Relaxed surfaces of Fe6GaTi5 (Cmmm)

Miller indices refer to the conventional cell with roughly a = 4.2 Å, b = 12.5 Å, c = 5.9 Å. A slab's termination, or an adsorbate's site, needn't be the most stable one. Unless it was free, the lattice is the bulk crystal's, which may come from another functional.

A (010) slab (12 Fe, 2 Ga and 10 Ti atoms), relaxed in r2SCAN with the first 8 atoms held:
24
Lattice="4.1222 0 0 0 5.8494 0 0 0 25.0741" pbc="T T F"
Ti 2.061 0 11.539
Fe 0 1.467 11.45
Ti 2.061 2.925 11.469
Fe 0 4.383 11.45
Ga 0 0 13.535
Fe 2.061 1.497 13.535
Ti 0 2.925 13.535
Fe 2.061 4.352 13.535
Ga 2.061 0 7.316
Ti 2.061 2.925 7.339
Fe 0 1.419 7.484
Fe 0 4.431 7.484
Ti 0 0 9.359
Fe 2.061 1.488 9.419
Ti 0 2.925 9.381
Fe 2.061 4.361 9.419
Ti 2.061 0 15.527
Fe 0 1.471 15.631
Ti 2.061 2.925 15.621
Fe 0 4.379 15.631
Fe 2.061 1.45 17.525
Fe 2.061 4.399 17.525
Ti 0 0 17.659
Ti 0 2.925 17.7

A (001) slab (12 Fe, 2 Ga and 10 Ti atoms), relaxed in r2SCAN with the first 12 atoms held:
24
Lattice="4.1222 0 0 -2.0611 6.1852 0 0 0 24.9321" pbc="T T F"
Fe 0 0 10.235
Fe 2.061 2.085 10.266
Fe 0 4.1 10.266
Ga 2.061 0 11.733
Ti 0 1.996 11.733
Ti 2.061 4.189 11.733
Fe 0 0 13.23
Fe 2.061 2.085 13.199
Fe 0 4.1 13.199
Ti 2.061 0 14.657
Ti 0 2.067 14.657
Ti 2.061 4.119 14.657
Fe 0 0 7.524
Fe 2.061 2.01 7.497
Fe 0 4.175 7.497
Ti 0 2.071 8.745
Ti 2.061 4.114 8.745
Ti 2.061 0 8.836
Fe 0 0 16.15
Fe 2.061 2.1 16.215
Fe 0 4.085 16.215
Ga 2.061 0 17.645
Ti 0 1.885 17.561
Ti 2.061 4.3 17.561

A (132) slab (30 Fe, 5 Ga and 25 Ti atoms), relaxed in r2SCAN:
60
Lattice="8.7458 0 0 2.9171 8.259 0 0 0 23.0245" pbc="T T F"
Ga 1.456 3.085 7.346
Ti 4.355 7.188 7.322
Ti 10.212 7.281 7.331
Ti 4.3 3.138 7.371
Ti 7.276 7.146 7.425
Fe 2.86 0.976 7.506
Fe 8.808 0.98 7.522
Fe 5.827 1.079 7.51
Ti 7.331 3.203 7.451
Fe 5.765 5.132 7.504
Fe 2.832 5.23 7.518
Fe 8.878 5.245 7.484
Ti 4.373 1.044 9.406
Ti 7.287 1.036 9.426
Fe 5.816 3.111 9.425
Ti 10.16 5.157 9.444
Fe 2.895 7.23 9.424
Fe 5.837 7.237 9.407
Fe 8.758 7.248 9.44
Ti 1.46 1.021 9.45
Fe 2.933 3.118 9.468
Fe 8.74 3.095 9.482
Ti 4.402 5.215 9.485
Ga 7.299 5.172 9.481
Fe 2.933 1.048 11.507
Fe 5.821 1.028 11.483
Fe 8.743 1.057 11.492
Ti 1.462 3.105 11.529
Ti 4.37 3.096 11.496
Ti 7.289 3.1 11.512
Fe 5.834 5.144 11.533
Fe 2.899 5.153 11.517
Fe 8.756 5.173 11.542
Ga 4.374 7.23 11.512
Ti 7.243 7.203 11.476
Ti 10.251 7.257 11.548
Ti 1.43 0.986 13.54
Ga 7.278 1.029 13.544
Fe 5.837 3.106 13.543
Ti 4.418 1.044 13.581
Fe 2.898 3.083 13.557
Fe 8.761 3.09 13.6
Ti 4.372 5.18 13.574
Ti 7.291 5.165 13.599
Ti 10.204 5.157 13.619
Fe 2.912 7.222 13.618
Fe 5.854 7.23 13.6
Fe 8.736 7.212 13.585
Fe 3 0.971 15.506
Fe 5.7 0.956 15.54
Fe 8.812 1.069 15.521
Fe 8.75 5.122 15.514
Fe 2.972 5.225 15.518
Fe 5.769 5.221 15.503
Ti 7.247 2.998 15.574
Ti 10.218 7.313 15.599
Ti 1.532 3.063 15.654
Ga 4.376 3.116 15.678
Ti 7.283 7.179 15.693
Ti 4.393 7.272 15.702

A (011) slab (24 Fe, 4 Ga and 20 Ti atoms), relaxed in r2SCAN:
48
Lattice="4.1222 0 0 0 13.6837 0 0 0 25.339" pbc="T T F"
Fe 0 10.578 7.328
Ti 2.061 8.905 7.745
Ti 0 1.651 8.023
Fe 2.061 11.057 8.332
Fe 0 4.246 8.455
Ga 2.061 13.635 8.721
Ti 0 6.862 8.817
Fe 0 9.316 9.096
Fe 2.061 2.412 9.176
Ti 2.061 4.918 9.457
Ti 0 11.941 9.478
Fe 2.061 7.474 9.93
Fe 0 0.671 10.057
Ti 0 3.161 10.476
Ti 2.061 9.915 10.502
Fe 0 5.602 10.881
Fe 2.061 12.442 10.915
Ti 2.061 1.266 11.394
Ga 0 8.093 11.368
Fe 2.061 3.782 11.782
Fe 0 10.613 11.756
Ti 2.061 6.269 12.158
Ti 0 13.052 12.231
Fe 0 1.857 12.665
Fe 2.061 8.736 12.674
Ti 2.061 11.224 13.108
Ti 0 4.323 13.181
Fe 0 6.81 13.557
Fe 2.061 13.664 13.583
Ti 0 9.327 13.945
Ga 2.061 2.5 13.971
Fe 0 11.835 14.424
Fe 2.061 4.991 14.458
Ti 0 0.678 14.837
Ti 2.061 7.432 14.863
Fe 2.061 9.922 15.282
Fe 0 3.119 15.409
Ti 0 5.675 15.882
Ti 2.061 12.336 15.861
Fe 2.061 1.277 16.243
Fe 0 8.181 16.163
Ti 2.061 3.731 16.522
Ga 0 10.641 16.618
Fe 2.061 6.346 16.884
Fe 0 13.219 17.007
Ti 2.061 8.941 17.316
Ti 0 1.687 17.594
Fe 2.061 0.015 18.011
